Relaxed structures from a DFT study of gaseous Ru(N2); name: (dinitrogen)ruthenium

They can include metastable forms and fragments. An ion may have rearranged or come apart. Learned potentials proposed many of the starting structures.

The neutral form of Ru(N2) (2 N and 1 Ru atoms, triplet), relaxed in ωB97X-D3(BJ):
3
pbc="F F F"
Ru 0.953 1.283 0.26
N -0.15 -0.202 -0.041
N -0.803 -1.081 -0.22

The cation of Ru(N2) (2 N and 1 Ru atoms, charge +1, quartet), relaxed in ωB97X-D3(BJ):
3
pbc="F F F"
Ru 0.995 1.436 0.307
N -0.192 -0.277 -0.058
N -0.803 -1.16 -0.249

The anion of Ru(N2) (2 N and 1 Ru atoms, charge -1, doublet), relaxed in ωB97X-D3(BJ):
3
pbc="F F F"
Ru 0.915 1.257 0.283
N -0.132 -0.181 -0.04
N -0.784 -1.077 -0.242
